Relaxed structures: amorphous Si61Al33Y6 oxynitride with 28% N

A learned potential made each cell by melting and quenching, and DFT then relaxed it at 0 K.

A cell of the glass, with its volume free (Al13N17O45Si24Y2), relaxed in r2SCAN+rVV10:
101
Lattice="10.8278 0 0 0 10.8278 0 0 0 10.8278" pbc="T T T"
O 10.457 5.542 0.082
Y 0.452 0.891 0.168
O 0.815 8.159 0.319
N 2.377 10.344 0.255
Si 5.903 4.929 0.437
Al 5.352 7.717 0.43
O 4.962 0.704 0.461
N 5.054 3.417 0.663
Si 3.345 3.512 0.783
O 2.694 2.01 0.911
Al 10.549 7.018 0.922
Si 3.447 0.5 1
O 9.097 7.803 1.586
O 9.756 10.604 1.719
O 6.465 5.54 1.842
O 4.86 8.29 1.96
N 2.8 4.407 2.107
Si 9.068 9.196 2.289
O 3.611 0.21 2.621
O 0.599 6.612 2.579
O 1.076 0.726 2.824
O 2.292 8.548 3.007
Al 1.323 4.984 3.115
Si 10.504 0.101 3.192
O 7.867 9.77 3.191
Al 3.802 9.372 3.302
Al 6.788 4.868 3.395
Al 5.475 7.365 3.431
O 10.513 9.14 3.387
Si 3.815 4.732 3.479
Si 0.953 7.952 3.519
O 4.169 6.253 3.565
O 5.271 3.908 3.793
O 10.781 4.263 3.789
Al 2.453 0.909 3.998
O 6.678 1.349 3.982
O 8.2 4.174 4.002
Si 7.848 0.263 4.272
N 9.495 0.807 4.307
O 6.701 6.356 4.326
N 5.204 8.867 4.336
O 3.671 2.085 4.599
O 2.557 4.54 4.577
Al 5.412 2.307 4.685
Si 9.567 4.52 4.81
O 2.862 10.245 4.86
O 0.831 7.47 5.043
O 1.276 1.939 5.116
Al 2.526 3.061 5.63
N 9.428 6.108 5.57
Al 10.426 1.712 5.691
Si 5.923 9.343 5.699
N 7.41 10.413 5.772
Al 7.61 6.375 5.851
N 9.661 3.355 6.092
Si 10.542 7.242 6.23
O 7.059 8.067 6.194
O 5.569 2.569 6.435
Si 3.278 9.911 6.43
O 2.845 8.371 6.702
N 9.686 8.648 6.811
Si 8.14 9.264 6.833
N 4.913 10.137 6.773
O 7.394 4.824 6.921
O 10.599 0.684 7.066
O 2.377 0.097 7.291
N 3.005 3.24 7.387
Si 8.689 3.811 7.358
Y 6.39 0.642 7.79
Si 4.687 3.082 7.752
N 0.587 7.246 7.766
Si 2.29 7.448 7.906
O 3.031 6.05 7.958
Si 0.994 0.402 8.083
O 8.176 2.495 8.263
O 5.194 4.599 8.282
N 7.583 9.668 8.348
Si 10.419 8.533 8.421
O 7.11 6.987 8.546
O 9.152 4.864 8.551
Al 6.859 5.306 8.65
Si 1.953 3.171 8.753
O 0.738 4.261 8.805
N 5.081 2.012 8.97
N 0.601 9.803 9.046
N 1.329 1.692 9.131
Al 3.903 5.417 9.262
O 2.735 8.164 9.34
Si 7.658 8.306 9.34
O 9.307 8.05 9.547
Si 10.254 4.52 9.72
Si 8.617 2.025 9.843
O 9.412 0.677 9.953
O 2.899 3.991 10.024
O 7.114 4.641 10.236
Si 1.732 9.102 10.226
O 9.701 3.133 10.428
O 7.211 1.871 10.635
Si 5.588 2.036 10.563
N 4.838 6.114 10.63
O 6.791 8.458 10.696

A cell of the glass, with its volume free (Al13N18O45Si24Y3), relaxed in r2SCAN+rVV10:
103
Lattice="10.7615 0 0 0 10.7615 0 0 0 10.7615" pbc="T T T"
Si 6.063 6.738 0.132
N 0.499 2.972 0.212
N 7.608 9.909 0.242
O 2.599 0.519 0.51
N 5.38 8.203 0.522
Al 6.362 3.825 0.904
Si 9.108 10.573 0.869
N 8.813 1.498 1.104
O 10.624 7.75 1.332
O 6.386 5.654 1.357
Si 1.406 8.341 1.422
Si 6.624 9.053 1.367
Si 2.399 5.497 1.474
O 8.856 5.327 1.601
Si 0.577 3.07 1.893
O 2.322 7.068 1.866
N 7.704 7.856 1.979
Si 2.223 0.452 2.071
N 1.05 4.695 2.108
O 3.785 4.965 2.168
Si 9.383 8.111 2.389
N 9.422 9.811 2.39
O 6.057 10.133 2.411
O 1.271 1.744 2.464
Si 8.424 2.252 2.525
N 7.038 3.192 2.471
Si 7.769 6.277 2.545
N 1.621 9.644 2.476
O 9.871 3.235 2.809
Al 10.285 5.207 3.009
O 3.397 0.612 3.203
N 9.392 6.771 3.518
Al 5.006 0.052 3.554
Si 4.003 5.26 3.766
O 7.007 5.81 3.884
Al 6.606 4.074 4.014
O 4.519 6.797 3.951
Al 9.7 10.49 4.003
N 8.525 1.273 4.075
O 4.94 4.175 4.448
O 2.535 5.302 4.429
O 4.433 9.401 4.503
O 0.434 0.38 4.629
O 5.774 1.255 4.572
Y 2.205 9.795 4.592
O 10.748 4.785 4.793
O 8.006 3.979 5.106
Si 4.489 7.889 5.106
Si 7.178 0.838 5.193
O 9.705 9.104 5.167
Al 9.029 2.638 5.327
Si 1.445 4.876 5.498
Y 8.679 5.998 5.688
O 2.945 7.913 5.789
O 7.086 10.123 5.808
Al 0.537 0.93 6.237
O 2.063 3.504 6.223
O 5.624 7.821 6.216
O 2.233 0.633 6.405
O 7.807 1.74 6.429
N 10.326 2.379 6.58
O 1.383 5.997 6.675
Si 10.02 9.002 6.743
Al 5.914 9.424 6.899
O 0.813 8.499 7.006
Si 2.062 7.402 7.127
O 10.128 10.614 7.217
O 9.632 4.88 7.333
O 4.402 10.268 7.32
O 8.941 7.952 7.407
Si 3.198 0.504 7.698
Al 8.983 1.241 7.688
Si 2.667 3.428 7.729
Si 10.305 3.555 7.806
O 7.112 5.842 7.799
O 3.521 4.716 8.07
N 3.57 2.082 8.3
O 5.93 3.316 8.348
Al 7.528 7.522 8.448
O 1.124 3.724 8.542
N 3.034 7.304 8.496
N 6.428 9 8.606
O 7.989 0.519 8.812
O 2.346 10.456 8.805
O 9.522 2.569 8.894
Si 6.402 4.797 8.858
Si 3.504 5.847 9.246
Si 5.069 2.24 9.31
O 5.53 0.644 9.534
Si 6.926 10.375 9.523
Y 4.022 9.037 9.619
N 5.199 5.81 9.708
O 10.354 5.325 9.949
O 7.445 4.327 10.137
O 7.672 6.873 10.142
Si 0.901 4.41 10.196
Al 1.371 10.423 10.286
N 10.393 0.017 10.476
Al 9.966 1.812 10.472
N 2.399 5.229 10.499
Al 8.77 5.486 10.612
O 1.901 8.767 10.689
O 5.126 2.954 10.76

A cell of the glass, with its volume free (Al13N17O45Si24Y2), relaxed in r2SCAN+rVV10:
101
Lattice="10.585 0 0 0 10.585 0 0 0 10.585" pbc="T T T"
O 0.336 10.381 0.046
Si 1.983 3.496 0.069
O 8.268 9.755 0.054
O 2.929 1.963 0.163
Si 5.11 10.053 0.336
O 8.239 4.063 0.449
N 0.471 3.184 0.642
O 1.256 6.638 0.649
Si 9.45 0.088 0.669
Si 8.985 5.564 0.824
N 5.879 8.672 0.978
N 2.957 4.542 1.112
Si 2.807 6.314 1.05
O 7.917 6.71 1.104
Si 4.437 3.756 1.423
O 4.348 0.239 1.651
Si 3.083 1.328 1.687
O 5.759 4.742 1.707
O 9.394 0.529 2.239
O 9.707 5.277 2.27
N 1.688 0.904 2.484
O 3.214 6.886 2.518
N 4.111 2.516 2.569
Si 6.197 8.563 2.64
Y 0.064 2.534 2.735
Si 6.204 5.301 3.238
N 7.704 9.099 3.324
Al 5.016 0.725 3.421
N 6.307 6.977 3.423
O 6.697 1.313 3.579
O 5.113 9.403 3.615
Al 8.26 0.258 3.694
N 7.558 4.39 3.704
Si 9.039 5.242 3.766
O 4.78 4.87 3.997
Si 2.018 0.983 4.137
Al 3.655 6.305 4.052
Al 3.582 3.424 4.228
O 9.087 1.936 4.315
O 1.956 2.621 4.337
O 3.479 0.305 4.366
Si 7.552 7.783 4.395
Al 7.461 2.709 4.459
O 10.315 4.365 4.459
O 2.44 5.042 4.471
N 8.836 6.689 4.637
O 0.976 0.5 5.322
O 4.593 2.405 5.27
Si 1.041 4.931 5.299
Al 4.155 9.299 5.3
O 4.157 7.365 5.381
O 8.167 0.063 5.605
O 0.578 6.402 5.798
O 6.924 8.325 5.833
O 7.374 2.91 6.181
Si 9.592 6.741 6.174
O 2.626 9.259 6.224
N 5.387 10.475 6.237
Si 6.96 9.866 6.402
Si 4.537 1.374 6.564
O 1.321 3.998 6.606
Y 9.588 1.477 6.65
Si 1.806 10.534 6.738
O 5.916 5.874 6.827
O 9.367 8.237 6.754
Si 4.529 6.668 6.896
O 2.975 1.107 7.034
O 3.335 5.565 7.146
N 8.916 5.676 7.311
Si 6.788 2.723 7.676
Si 2.171 4.714 7.847
N 0.542 0.048 7.854
N 5.179 2.251 7.872
O 4.513 7.836 7.961
O 7.707 9.77 7.971
Al 7.083 5.819 8.117
O 7.835 1.571 8.173
Si 8.705 8.417 8.253
O 0.956 5.723 8.404
O 9.895 3.433 8.534
Si 9.943 5.069 8.486
O 7.06 4.008 8.641
O 7.485 7.497 8.794
N 2.598 3.662 9.055
N 1.734 8.283 9.219
Si 0.614 9.553 9.191
Al 4.062 2.53 9.268
Al 3.503 8.171 9.346
N 9.954 8.338 9.315
Al 7.589 0.414 9.521
O 6.208 5.898 9.817
Si 0.559 7.109 9.78
O 3.96 9.763 9.876
N 9.84 5.798 10.007
Al 9.584 3.016 10.226
O 6.038 0.613 10.259
O 8.873 1.453 10.445
Al 6.559 4.326 10.403
O 3.767 6.875 10.493
Al 6.819 7.42 10.524
O 5.137 3.247 10.56

A cell of the glass, with its volume free (Al13N17O43Si23Y2), relaxed in r2SCAN+rVV10:
98
Lattice="10.5516 0 0 0 10.5516 0 0 0 10.5516" pbc="T T T"
Al 1.972 7.298 0.169
O 9.544 10.288 0.225
O 4.275 0.26 0.293
O 7.624 4.45 0.324
O 3.684 7.319 0.26
Si 4.774 6.133 0.437
Si 7.681 6.089 0.498
O 6.958 0.291 0.559
Al 1.097 2.231 0.604
O 2.708 2.923 0.795
Al 4.474 3.214 0.886
O 1.352 5.836 1.02
Al 0.541 9.995 1.067
Si 8.46 0.47 1.205
O 3.984 4.911 1.186
O 0.779 8.256 1.235
N 6.256 6.565 1.285
N 8.702 2.072 1.632
O 8.904 6.416 1.631
Al 7.378 3.332 1.76
Al 2.169 4.406 1.767
Al 0.086 6.755 1.815
O 0.507 3.456 2.014
N 0.697 0.962 2.121
N 5.653 2.83 2.255
O 8.598 10.215 2.615
Si 10.093 2.212 2.66
Si 6.096 7.32 2.801
O 6.398 8.862 2.837
O 3.401 1.489 3.14
O 8.115 4.236 3.094
N 4.441 7.218 3.082
O 2.611 9.433 3.053
Al 2.01 0.484 3.419
Al 7.081 10.274 3.372
Si 4.901 1.977 3.477
N 2.811 4.669 3.47
Al 8.747 5.84 3.476
O 10.528 6.355 3.531
Si 3.474 8.397 3.899
Si 3.745 5.978 3.997
O 7.192 6.655 3.952
N 5.903 0.791 4.185
N 9.623 2.244 4.36
N 2.543 7.103 4.595
Al 8.357 3.504 4.722
Si 2.834 3.622 4.743
O 4.35 2.909 4.835
O 1.493 2.856 4.876
O 5.042 5.472 4.883
Si 0.885 6.944 4.875
O 0.163 8.387 4.906
O 4.462 9.092 5.003
N 1.134 0.375 5.056
O 9.001 5.146 5.181
Si 0.365 1.83 5.443
Si 5.261 10.409 5.467
O 6.903 3.884 5.617
Al 6.841 5.846 5.646
Si 0.647 9.573 5.929
Al 5.13 3.979 6.063
O 3.073 4.439 6.193
N 0.639 6.025 6.326
O 6.628 10.049 6.305
O 4.217 0.691 6.367
Si 9.463 5.623 6.768
O 1.879 8.876 6.776
N 8.104 6.717 6.895
O 10.041 9.95 6.933
O 0.171 2.215 7.032
O 5.745 5.338 7.12
Si 2.08 5.418 7.15
O 5.146 2.871 7.492
N 3.252 6.619 7.698
Si 4.543 1.393 7.78
Si 7.108 10.499 7.814
N 9.3 4.376 7.89
O 8.039 1.256 8.053
O 5.856 7.658 8.108
Si 2.444 8.126 8.077
O 1.491 4.382 8.238
Si 4.911 6.313 8.184
Si 7.506 7.593 8.24
Si 0.121 3.429 8.307
O 7.874 9.187 8.444
N 5.676 0.403 8.622
Y 10.008 0.544 8.685
O 3.193 1.321 8.693
Y 6.952 3.865 8.699
O 3.39 9.221 8.836
O 1.314 7.698 9.164
N 5.299 5.43 9.548
Si 3.127 0.012 9.691
N 0.149 2.456 9.652
O 8 6.845 9.651
O 5.607 2.494 10.213
O 1.64 0.007 10.332
Si 5.698 0.837 10.263

A cell of the glass, with its volume free (Al12N17O43Si23Y3), relaxed in r2SCAN+rVV10:
98
Lattice="10.491 0 0 0 10.491 0 0 0 10.491" pbc="T T T"
O 6.213 6.232 0.084
Al 3.535 1.752 0.221
O 2.657 8.374 0.248
O 9.653 3.759 0.307
Si 10.023 5.402 0.303
O 8.243 1.331 0.448
O 7.625 8.342 0.361
Si 6.492 4.786 0.683
Si 9.533 0.293 0.785
O 2.831 3.175 0.806
N 0.356 1.308 1.009
N 4.6 0.455 1.055
O 2.802 5.775 1.101
O 5.11 4.337 1.354
Si 3.442 4.414 1.649
N 10.039 5.937 1.916
Si 7.793 8.758 1.938
N 9.332 9.565 1.9
O 7.492 4.853 2.057
O 6.695 9.851 2.362
Si 5.505 0.465 2.479
Y 2.712 8.958 2.509
Si 0.373 1.728 2.634
Si 8.533 6.005 2.709
O 6.021 1.924 2.869
O 1.086 3.131 2.923
N 7.639 7.403 2.97
O 9.319 1.913 3.218
N 3.587 4.132 3.319
Si 0.415 6.421 3.417
N 0.67 8.072 3.373
Si 10.268 9.529 3.437
Y 5.839 3.843 3.522
O 3.423 7.378 3.493
N 0.965 0.367 3.57
O 4.586 10.321 3.747
Si 2.09 3.84 4.006
O 1.348 5.329 4.164
O 9.365 5.909 4.227
O 9.083 9.988 4.434
Si 8.709 2.107 4.728
O 8.123 3.623 4.684
Al 7.003 7.344 4.753
O 5.485 8.191 4.862
N 7.312 1.232 5.223
O 2.077 2.735 5.229
Al 3.783 7.356 5.162
Al 1.043 1.228 5.292
Si 4.897 9.843 5.336
N 6.964 5.71 5.589
O 5.455 3.453 5.743
Al 8.669 4.972 5.654
Al 7.846 10.041 5.66
O 8.193 8.169 5.758
O 3.541 9.086 5.845
O 4.704 1.017 6.029
N 9.935 2.038 5.964
O 0.381 8.852 5.977
Si 6.08 1.922 6.116
O 4.449 5.955 6.248
O 2.355 7.013 6.342
Si 5.752 4.98 6.459
O 6.186 9.71 6.504
O 1.891 0.427 6.57
Si 9.519 8.477 6.672
Al 1.951 9.082 6.667
O 8.823 9.915 7.246
O 2.708 4.332 7.327
N 9.622 4.587 7.276
Si 3.052 5.879 7.312
Y 2.961 2.18 7.423
Si 10.016 2.906 7.436
O 6.686 2.249 7.597
O 9.748 7.256 7.648
O 5.73 4.582 8.032
Al 6.05 9.078 8.145
O 0.809 2.406 8.36
O 6.878 7.619 8.433
O 1.966 8.793 8.357
Si 9.91 5.879 8.456
Al 8.503 0.393 8.665
O 8.909 2.204 8.675
Si 5.952 3.136 8.789
O 3.435 6.459 8.754
O 4.54 9.496 9.018
O 6.875 10.396 9.083
N 4.714 2.109 9.251
Si 2.874 9.446 9.48
N 0.717 5.804 9.622
N 2.512 0.602 9.662
Al 0.845 1.2 9.72
O 9.907 10.423 9.654
N 8.731 6.014 9.765
Si 7.411 7.072 9.848
Al 5.382 0.431 9.876
N 7.011 3.567 10.096
Al 2.361 6.596 10.118
Si 8.5 2.802 10.237

A cell of the glass, with its volume free (Al13N17O45Si24Y2), relaxed in r2SCAN+rVV10:
101
Lattice="10.7205 0 0 0 10.7205 0 0 0 10.7205" pbc="T T T"
O 2.463 2.405 0.004
Al 2.569 9.028 0.007
Si 6.182 4.896 0.142
Al 7.641 7.392 0.12
O 9.706 9.435 0.151
Si 7.122 0.613 0.315
N 4.683 5.644 0.278
O 5.839 1.637 0.458
Si 1.092 6.727 0.633
O 3.973 9.824 0.763
O 8.461 1.289 0.901
O 2.719 7.351 0.851
Si 5.351 9.041 1.019
O 1.439 9.943 1.029
O 1.151 5.204 1.111
Si 9.683 2.339 1.275
Si 0.031 9.187 1.334
O 6.442 3.927 1.439
Si 3.968 6.467 1.485
N 6.572 10.151 1.608
O 0.33 7.633 1.748
O 8.131 7.787 1.726
Si 5.701 2.558 1.764
Y 2.176 1.304 2.115
O 0.145 1.59 2.061
O 4.152 2.871 2.123
O 4.928 7.805 2.166
O 8.917 3.297 2.391
Al 8.258 9.23 2.585
O 10.055 9.667 2.753
N 3.797 5.678 2.939
O 6.254 1.701 3.082
Si 6.193 0.025 3.187
Si 3.651 4.016 3.265
N 2.144 3.316 3.5
Al 4.916 6.897 3.803
O 1.973 10.499 3.902
O 4.782 10.467 3.922
Si 8.882 3.141 3.992
O 6.451 6.107 3.977
N 7.474 10.078 4.015
Al 0.439 9.702 4.248
O 4.958 3.822 4.382
O 1.216 5.75 4.394
O 8.773 1.631 4.515
Si 1.076 4.12 4.503
O 10.21 3.833 4.555
O 7.515 3.766 4.731
Si 6.266 4.796 4.835
Al 3.35 10.528 5.016
Si 8.43 0.17 5.166
O 4.405 7.193 5.419
N 0.823 8.267 5.399
N 9.812 10.062 5.41
O 3.639 1.507 5.501
Y 5.76 1.88 5.526
Si 1.233 6.71 5.668
O 1.6 3.732 6.023
Al 2.295 2.144 6.415
O 5.84 5.063 6.413
Si 10.237 8.805 6.432
O 7.512 0.489 6.484
O 1.078 0.917 6.568
O 9.217 7.533 6.615
O 3.452 9.79 6.577
Si 5.118 6.642 6.795
O 6.569 7.413 6.943
N 1.431 6.056 7.145
O 6.468 2.556 7.349
Si 8.011 7.025 7.599
Si 1.597 4.372 7.797
O 8.066 5.444 7.817
Si 0.316 0.405 7.898
N 10.585 9.508 7.93
N 2.652 2.891 8.021
Al 7.708 1.349 8.087
O 0.025 3.859 8.11
Al 6.975 4.107 8.061
N 4.096 6.46 8.072
O 5.503 9.455 8.097
Si 3.928 9.842 8.109
O 9.695 1.401 8.215
Al 2.252 6.905 8.602
O 3.785 0.588 8.871
O 8.175 3.022 8.94
Si 9.807 2.935 9.036
N 8.183 8.045 9.023
O 2.976 8.809 9.007
O 1.261 0.75 9.185
Si 2.613 1.707 9.214
Si 6.736 9.204 9.151
Al 4.089 5.143 9.303
O 5.743 4.244 9.358
N 2.221 5.015 9.362
Al 10.055 8.563 9.378
N 7.28 0.094 9.45
N 0.836 7.513 9.864
N 6.086 8.326 10.454
N 10.364 3.081 10.609
Al 1.359 3.93 10.643
O 7.531 5.692 10.665
